Relaxed structures: F-43m NdPdBi(110) on Fm-3m PbSe(110)

3 cells of NdPdBi(110) on 4 of PbSe(110), with [1-1-2] along [1-10]; the film is strained by +4.4% and +4.4% in the plane and −4.0% along its normal. The learned potential PET-MAD placed the film on the substrate, for up to three pairs of terminations. DFT then relaxed up to 6 Å on each side of the interface, with the rest of the substrate held and the rest of the film rigid, and the same atoms of each slab alone.

The interface (30 Bi, 30 Nd, 44 Pb, 30 Pd and 44 Se atoms), relaxed in r2SCAN+rVV10:
178
Lattice="8.6904 0 0 0 12.2901 0 0 0 60.48" pbc="T T F"
Pb 0.002 0.197 7.606
Pb 4.347 0.197 7.606
Se 4.342 2.986 7.569
Se 8.687 2.986 7.569
Pb 0.002 6.342 7.606
Pb 4.347 6.342 7.606
Se 4.342 9.132 7.569
Se 8.687 9.132 7.569
Pb 2.17 3.083 9.512
Pb 6.515 3.083 9.512
Se 2.174 6.138 9.536
Se 6.519 6.138 9.536
Pb 2.17 9.228 9.512
Pb 6.515 9.228 9.512
Se 2.174 12.283 9.536
Se 6.519 12.283 9.536
Pb 0.001 0.026 11.92
Pb 4.347 0.026 11.92
Se 0.002 3.039 11.921
Se 4.347 3.039 11.921
Pb 0.001 6.171 11.92
Pb 4.347 6.171 11.92
Se 0.002 9.184 11.921
Se 4.347 9.184 11.921
Se 2.173 0 14.002
Se 6.518 0 14.002
Pb 2.173 3.072 14.002
Pb 6.518 3.072 14.002
Se 2.173 6.145 14.002
Se 6.518 6.145 14.002
Pb 2.173 9.217 14.002
Pb 6.518 9.217 14.002
Pb 0 0 16.175
Pb 4.345 0 16.175
Se 0 3.072 16.175
Se 4.345 3.072 16.175
Pb 0 6.145 16.175
Pb 4.345 6.145 16.175
Se 0 9.217 16.175
Se 4.345 9.217 16.175
Se 2.173 0 18.347
Se 6.518 0 18.347
Pb 2.173 3.072 18.347
Pb 6.518 3.072 18.347
Se 2.173 6.145 18.347
Se 6.518 6.145 18.347
Pb 2.173 9.217 18.347
Pb 6.518 9.217 18.347
Pb 0 0 20.52
Pb 4.345 0 20.52
Se 0 3.072 20.52
Se 4.345 3.072 20.52
Pb 0 6.145 20.52
Pb 4.345 6.145 20.52
Se 0 9.217 20.52
Se 4.345 9.217 20.52
Se 2.173 0 22.692
Se 6.518 0 22.692
Pb 2.173 3.072 22.692
Pb 6.518 3.072 22.692
Se 2.173 6.145 22.692
Se 6.518 6.145 22.692
Pb 2.173 9.217 22.692
Pb 6.518 9.217 22.692
Se 4.417 3.087 24.75
Pb 8.563 0.032 24.843
Pb 4.354 0.058 24.819
Se 8.592 3.117 24.946
Pb 4.43 6.202 24.968
Pb 8.635 6.235 25.016
Se 4.414 9.248 25.004
Se 8.65 9.287 25.087
Pb 2.159 3.246 26.735
Se 2.038 0.043 26.828
Se 6.496 6.211 27.033
Se 6.494 0.03 27.064
Se 2.19 6.242 27.142
Pb 2.22 9.375 27.118
Pb 6.504 3.298 27.254
Pb 6.489 9.31 27.264
Pb 4.055 0.642 28.714
Se 0.204 3.34 28.85
Pb 8.623 0.459 29.265
Pb 0.226 6.335 29.353
Se 0.32 9.324 29.517
Pb 3.492 4.582 29.644
Se 4.247 10.134 29.693
Se 6.157 2.123 30.411
Nd 2.375 8.394 31.549
Pd 2.013 5.526 31.641
Bi 2.195 1.893 31.705
Nd 8.077 3.901 31.736
Bi 5.298 6.211 31.675
Nd 5.043 12.147 31.858
Pd 7.932 0.798 31.988
Pd 5.273 9.147 31.976
Bi 7.864 10.249 32.003
Nd 3.646 4.079 33.957
Pd 0.828 9.18 34.026
Pd 3.674 1.02 34.111
Pd 6.524 4.991 34.077
Bi 0.776 6.142 34.067
Bi 3.669 10.149 34.131
Nd 0.888 12.21 34.141
Bi 6.541 2.002 34.165
Nd 6.644 8.004 34.158
Pd 8.024 0.963 36.406
Bi 2.217 1.993 36.405
Nd 8.069 4.001 36.404
Pd 2.23 5.06 36.406
Bi 5.114 6.089 36.405
Nd 2.275 8.098 36.404
Pd 5.127 9.157 36.406
Bi 8.011 10.186 36.405
Nd 5.172 12.195 36.404
Pd 3.678 0.963 38.713
Bi 6.562 1.993 38.712
Nd 3.724 4.001 38.711
Pd 6.575 5.06 38.713
Bi 0.769 6.089 38.712
Nd 6.621 8.098 38.711
Pd 0.782 9.157 38.713
Bi 3.666 10.186 38.712
Nd 0.827 12.195 38.711
Pd 8.024 0.963 41.021
Bi 2.217 1.993 41.02
Nd 8.069 4.001 41.018
Pd 2.23 5.06 41.021
Bi 5.114 6.089 41.02
Nd 2.275 8.098 41.018
Pd 5.127 9.157 41.021
Bi 8.011 10.186 41.02
Nd 5.172 12.195 41.018
Pd 3.678 0.963 43.328
Bi 6.562 1.993 43.327
Nd 3.724 4.001 43.326
Pd 6.575 5.06 43.328
Bi 0.769 6.089 43.327
Nd 6.621 8.098 43.326
Pd 0.782 9.157 43.328
Bi 3.666 10.186 43.327
Nd 0.827 12.195 43.326
Pd 8.024 0.963 45.635
Bi 2.217 1.993 45.634
Nd 8.069 4.001 45.633
Pd 2.23 5.06 45.635
Bi 5.114 6.089 45.634
Nd 2.275 8.098 45.633
Pd 5.127 9.157 45.635
Bi 8.011 10.186 45.634
Nd 5.172 12.195 45.633
Pd 3.678 0.963 47.942
Bi 6.562 1.993 47.941
Nd 3.724 4.001 47.94
Pd 6.575 5.06 47.942
Bi 0.769 6.089 47.941
Nd 6.621 8.098 47.94
Pd 0.782 9.157 47.942
Bi 3.666 10.186 47.941
Nd 0.827 12.195 47.94
Pd 8.022 0.961 50.292
Bi 2.189 2.013 50.293
Pd 2.228 5.057 50.292
Bi 5.085 6.11 50.293
Pd 5.125 9.154 50.292
Bi 7.982 10.207 50.293
Nd 8.058 4.008 50.359
Nd 2.264 8.105 50.359
Nd 5.161 12.202 50.359
Pd 3.686 0.951 52.441
Pd 6.583 5.047 52.441
Pd 0.789 9.144 52.441
Nd 3.745 3.986 52.565
Nd 6.641 8.082 52.565
Nd 0.848 12.179 52.565
Bi 6.554 1.999 52.69
Bi 0.761 6.095 52.69
Bi 3.658 10.192 52.69

The strained slab of F-43m NdPdBi(110) alone (30 Bi, 30 Nd and 30 Pd atoms), relaxed in r2SCAN+rVV10:
90
Lattice="8.6904 0 0 0 12.2901 0 0 0 34.56" pbc="T T F"
Bi 2.004 2.198 6.811
Bi 4.901 6.295 6.811
Bi 7.798 10.392 6.811
Nd 5.015 0.067 6.99
Nd 7.912 4.163 6.99
Nd 2.119 8.26 6.99
Pd 7.816 1.16 7.104
Pd 2.023 5.256 7.104
Pd 4.92 9.353 7.104
Nd 0.633 0.092 9.171
Pd 3.524 1.115 9.177
Bi 6.339 2.204 9.206
Nd 3.53 4.189 9.171
Pd 6.421 5.211 9.177
Bi 0.546 6.301 9.206
Nd 6.427 8.286 9.171
Pd 0.627 9.308 9.177
Bi 3.443 10.397 9.206
Nd 4.981 0.091 11.511
Pd 7.833 1.15 11.513
Bi 2.026 2.179 11.512
Nd 7.878 4.188 11.511
Pd 2.039 5.247 11.513
Bi 4.923 6.276 11.512
Nd 2.085 8.285 11.511
Pd 4.936 9.343 11.513
Bi 7.82 10.373 11.512
Nd 0.636 0.091 13.818
Pd 3.488 1.15 13.82
Bi 6.372 2.179 13.819
Nd 3.533 4.188 13.818
Pd 6.384 5.247 13.82
Bi 0.578 6.276 13.819
Nd 6.43 8.285 13.818
Pd 0.591 9.343 13.82
Bi 3.475 10.373 13.819
Nd 4.981 0.091 16.125
Pd 7.833 1.15 16.128
Bi 2.026 2.179 16.127
Nd 7.878 4.188 16.125
Pd 2.039 5.247 16.128
Bi 4.923 6.276 16.127
Nd 2.085 8.285 16.125
Pd 4.936 9.343 16.128
Bi 7.82 10.373 16.127
Nd 0.636 0.091 18.433
Pd 3.488 1.15 18.435
Bi 6.372 2.179 18.434
Nd 3.533 4.188 18.433
Pd 6.384 5.247 18.435
Bi 0.578 6.276 18.434
Nd 6.43 8.285 18.433
Pd 0.591 9.343 18.435
Bi 3.475 10.373 18.434
Nd 4.981 0.091 20.74
Pd 7.833 1.15 20.742
Bi 2.026 2.179 20.741
Nd 7.878 4.188 20.74
Pd 2.039 5.247 20.742
Bi 4.923 6.276 20.741
Nd 2.085 8.285 20.74
Pd 4.936 9.343 20.742
Bi 7.82 10.373 20.741
Nd 0.636 0.091 23.047
Pd 3.488 1.15 23.049
Bi 6.372 2.179 23.048
Nd 3.533 4.188 23.047
Pd 6.384 5.247 23.049
Bi 0.578 6.276 23.048
Nd 6.43 8.285 23.047
Pd 0.591 9.343 23.049
Bi 3.475 10.373 23.048
Pd 7.831 1.147 25.399
Bi 1.998 2.2 25.4
Pd 2.037 5.244 25.399
Bi 4.895 6.297 25.4
Pd 4.934 9.341 25.399
Bi 7.791 10.393 25.4
Nd 4.97 0.098 25.466
Nd 7.867 4.195 25.466
Nd 2.073 8.292 25.466
Pd 3.495 1.137 27.548
Pd 6.392 5.234 27.548
Pd 0.599 9.331 27.548
Nd 0.657 0.076 27.672
Nd 3.554 4.173 27.672
Nd 6.451 8.269 27.672
Bi 6.364 2.185 27.797
Bi 0.57 6.282 27.797
Bi 3.467 10.379 27.797
